Relaxed surfaces of MoSc8In23S48 (R3)

Miller indices refer to the conventional cell with roughly a = 13.1 Å, c = 35.3 Å. A slab's termination, or an adsorbate's site, needn't be the most stable one. Unless it was free, the lattice is the bulk crystal's, which may come from another functional.

A (0001) slab (23 In, 1 Mo, 48 S and 8 Sc atoms, net moment 3 μB), relaxed in r2SCAN with the first 32 atoms held:
80
Lattice="13.1225 0 0 -6.5612 11.3644 0 0 0 25.959" pbc="T T F"
S 5.575 2.078 11.448
S 1.98 3.807 11.441
S 8.535 3.789 11.448
S -1.001 5.483 11.442
S 5.573 5.497 11.448
S -4.254 7.746 11.441
S 2.313 7.756 11.442
S -1.312 9.489 11.442
S 2.274 11.175 11.441
S -0.905 1.974 11.465
S 5.304 9.594 11.465
S -4.399 11.161 11.465
In 6.557 0.006 12.613
In 3.288 5.683 12.613
In 9.839 5.675 12.613
Mo 0 0 12.725
In 0.003 3.78 13.313
In 6.561 3.788 13.337
In -3.289 9.472 13.313
In 3.286 9.477 13.313
S 11.17 0.062 14.334
S 1.03 1.66 14.334
S 7.484 9.642 14.334
S 4.554 0.041 14.393
S 7.601 1.71 14.404
S 4.241 3.927 14.404
S 10.81 3.923 14.393
S 1.281 5.719 14.397
S 7.841 5.728 14.404
S -2.249 7.395 14.397
S 4.32 7.4 14.393
S 0.968 9.614 14.397
S 4.187 0.082 8.441
S 7.82 2.01 8.421
S 4.392 3.587 8.421
S 10.958 3.585 8.441
S 0.909 5.758 8.42
S 7.472 5.767 8.421
S -2.029 7.698 8.42
S 4.539 7.697 8.441
S 1.12 9.273 8.42
S 10.812 0.096 8.475
S 1.239 1.953 8.475
S 7.633 9.315 8.475
In 6.561 0.001 8.818
In 3.282 5.682 8.818
In 9.841 5.681 8.818
In 0 0 9.272
Sc 0.016 3.768 9.701
Sc 6.561 3.788 9.696
Sc -3.306 9.466 9.701
Sc 3.29 9.495 9.701
In 3.261 1.894 10.101
In 9.852 1.877 10.101
In 0 7.576 10.084
In 6.571 7.593 10.101
Sc 3.273 1.879 15.694
Sc 9.859 1.895 15.694
Sc 0 7.576 15.7
Sc 6.552 7.591 15.694
In 0 0 16.223
In 6.572 0.005 16.222
In 3.279 5.671 16.222
In 9.833 5.689 16.222
In -0.018 3.81 17.079
In 6.561 3.788 17.072
In 3.271 9.443 17.079
In -3.252 9.475 17.079
S 2.226 0.228 17.434
S 8.811 0.227 17.422
S 5.241 1.81 17.433
S 11.812 1.813 17.434
S 2.352 3.621 17.422
S 8.935 3.634 17.433
S 5.508 5.921 17.433
S 8.521 7.517 17.422
S 5.646 9.323 17.434
S -1.071 5.933 17.452
S 1.958 7.47 17.452
S -0.888 9.325 17.452
